Relaxed crystal structures

ScCu4Zn8 (I4/mmm), relaxed in r2SCAN:
{"group": "I4/mmm", "cell": {"a": 8.563, "c": 4.895}, "sites": [["Sc", "2a", 0, 0, 0], ["Cu", "8f", 0.25, 0.25, 0.25], ["Zn", "8i", 0.3454, 0, 0], ["Zn", "8j", 0.2852, 0.5, 0]]}

DyCu4Ga8 (I4/mmm), relaxed in r2SCAN:
{"group": "I4/mmm", "cell": {"a": 8.714, "c": 5.201}, "sites": [["Dy", "2a", 0, 0, 0], ["Cu", "8f", 0.25, 0.25, 0.25], ["Ga", "8i", 0.3466, 0, 0], ["Ga", "8j", 0.2828, 0.5, 0]]}

DyCu4Al8 (I4/mmm), relaxed in revTPSS:
{"group": "I4/mmm", "cell": {"a": 8.728, "c": 5.075}, "sites": [["Dy", "2a", 0, 0, 0], ["Cu", "8f", 0.25, 0.25, 0.25], ["Al", "8i", 0.3475, 0, 0], ["Al", "8j", 0.2817, 0.5, 0]]}

PrCu4Al8 (I4/mmm), relaxed in r2SCAN:
{"group": "I4/mmm", "cell": {"a": 8.807, "c": 5.136}, "sites": [["Pr", "2a", 0, 0, 0], ["Cu", "8f", 0.25, 0.25, 0.25], ["Al", "8i", 0.3495, 0, 0], ["Al", "8j", 0.2774, 0.5, 0]]}

YCu4Zn8 (I4/mmm), relaxed in r2SCAN:
{"group": "I4/mmm", "cell": {"a": 8.689, "c": 4.895}, "sites": [["Y", "2a", 0, 0, 0], ["Cu", "8f", 0.25, 0.25, 0.25], ["Zn", "8i", 0.3493, 0, 0], ["Zn", "8j", 0.2798, 0.5, 0]]}

LaCu4Zn8 (I4/mmm), relaxed in r2SCAN:
{"group": "I4/mmm", "cell": {"a": 8.899, "c": 4.86}, "sites": [["La", "2a", 0, 0, 0], ["Cu", "8f", 0.25, 0.25, 0.25], ["Zn", "8i", 0.353, 0, 0], ["Zn", "8j", 0.2711, 0.5, 0]]}

SrCu4Zn8 (I4/mmm), relaxed in r2SCAN:
{"group": "I4/mmm", "cell": {"a": 8.876, "c": 4.91}, "sites": [["Sr", "2a", 0, 0, 0], ["Cu", "8f", 0.25, 0.25, 0.25], ["Zn", "8i", 0.3528, 0, 0], ["Zn", "8j", 0.2681, 0.5, 0]]}

CaMg8Cu4 (I4/mmm), relaxed in r2SCAN:
{"group": "I4/mmm", "cell": {"a": 9.516, "c": 5.387}, "sites": [["Ca", "2a", 0, 0, 0], ["Mg", "8i", 0.3416, 0, 0], ["Mg", "8j", 0.2808, 0.5, 0], ["Cu", "8f", 0.25, 0.25, 0.25]]}

PrCu4Ga8 (I4/mmm), relaxed in r2SCAN:
{"group": "I4/mmm", "cell": {"a": 8.791, "c": 5.251}, "sites": [["Pr", "2a", 0, 0, 0], ["Cu", "8f", 0.25, 0.25, 0.25], ["Ga", "8i", 0.3487, 0, 0], ["Ga", "8j", 0.279, 0.5, 0]]}

CaCu4Zn8 (I4/mmm), relaxed in r2SCAN:
{"group": "I4/mmm", "cell": {"a": 8.703, "c": 4.931}, "sites": [["Ca", "2a", 0, 0, 0], ["Cu", "8f", 0.25, 0.25, 0.25], ["Zn", "8i", 0.3499, 0, 0], ["Zn", "8j", 0.2776, 0.5, 0]]}
